Relaxed structures: YOI on ZrSe2

In the stack, the two sheets are strained by up to about 3% to share a cell.

The stack (I20O20Se24Y20Zr12), relaxed in r2SCAN+rVV10:
96
Lattice="7.7169 0 0 0 19.6622 0 0 0 26.7694" pbc="T T F"
Se 0 2.193 7.014
Se 3.859 2.193 7.014
Se 1.929 5.472 7.017
Se 5.788 5.472 7.017
Se 0 8.746 7.014
Se 3.858 8.746 7.014
Se 1.929 12.025 7.012
Se 5.788 12.025 7.012
Se 0 15.3 7.008
Se 3.858 15.3 7.008
Se 1.929 18.581 7.012
Se 5.788 18.581 7.012
Zr 0 0 8.566
Zr 3.859 0 8.566
Zr 1.929 3.274 8.572
Zr 5.788 3.274 8.572
Zr 0 6.555 8.57
Zr 3.859 6.555 8.57
Zr 1.929 9.833 8.568
Zr 5.788 9.833 8.568
Zr 0 13.111 8.564
Zr 3.859 13.111 8.564
Zr 1.929 16.383 8.563
Zr 5.787 16.383 8.563
Se 1.931 1.081 10.13
Se 5.79 1.081 10.13
Se 3.857 4.358 10.124
Se 7.716 4.358 10.124
Se 1.93 7.639 10.133
Se 5.789 7.639 10.133
Se 3.856 10.919 10.112
Se 7.715 10.919 10.112
Se 1.932 14.192 10.122
Se 5.791 14.192 10.122
Se 3.855 17.464 10.104
Se 7.714 17.464 10.104
I 0.307 2.138 13.762
I 4.166 2.138 13.762
I 0.311 6.072 13.766
I 4.169 6.072 13.766
I 0.313 9.993 13.778
I 4.172 9.993 13.778
I 0.305 13.933 13.765
I 4.163 13.933 13.765
I 0.316 17.871 13.788
I 4.174 17.871 13.788
Y 2.239 0.172 15.677
Y 6.098 0.172 15.677
Y 2.24 4.103 15.674
Y 6.098 4.103 15.674
Y 2.239 8.034 15.676
Y 6.097 8.034 15.676
Y 2.239 11.967 15.676
Y 6.098 11.967 15.676
Y 2.239 15.899 15.677
Y 6.098 15.899 15.677
O 0.31 0.171 16.786
O 4.168 0.171 16.786
O 2.239 2.137 16.762
O 6.097 2.137 16.762
O 0.31 4.103 16.785
O 4.169 4.103 16.785
O 2.239 6.067 16.762
O 6.097 6.067 16.762
O 0.309 8.034 16.786
O 4.168 8.034 16.786
O 2.239 10.002 16.764
O 6.097 10.002 16.764
O 0.309 11.968 16.784
O 4.168 11.968 16.785
O 2.239 13.934 16.763
O 6.097 13.934 16.763
O 0.31 15.898 16.785
O 4.168 15.898 16.785
O 2.239 17.866 16.764
O 6.097 17.866 16.764
Y 0.31 2.137 17.873
Y 4.168 2.137 17.873
Y 0.31 6.068 17.873
Y 4.168 6.068 17.873
Y 0.31 10.001 17.873
Y 4.168 10.001 17.873
Y 0.31 13.933 17.874
Y 4.168 13.933 17.874
Y 0.31 17.866 17.873
Y 4.168 17.866 17.873
I 2.239 0.17 19.778
I 6.098 0.17 19.778
I 2.239 4.102 19.778
I 6.098 4.102 19.778
I 2.24 8.035 19.778
I 6.098 8.035 19.778
I 2.239 11.967 19.778
I 6.098 11.967 19.778
I 2.239 15.9 19.778
I 6.098 15.9 19.778
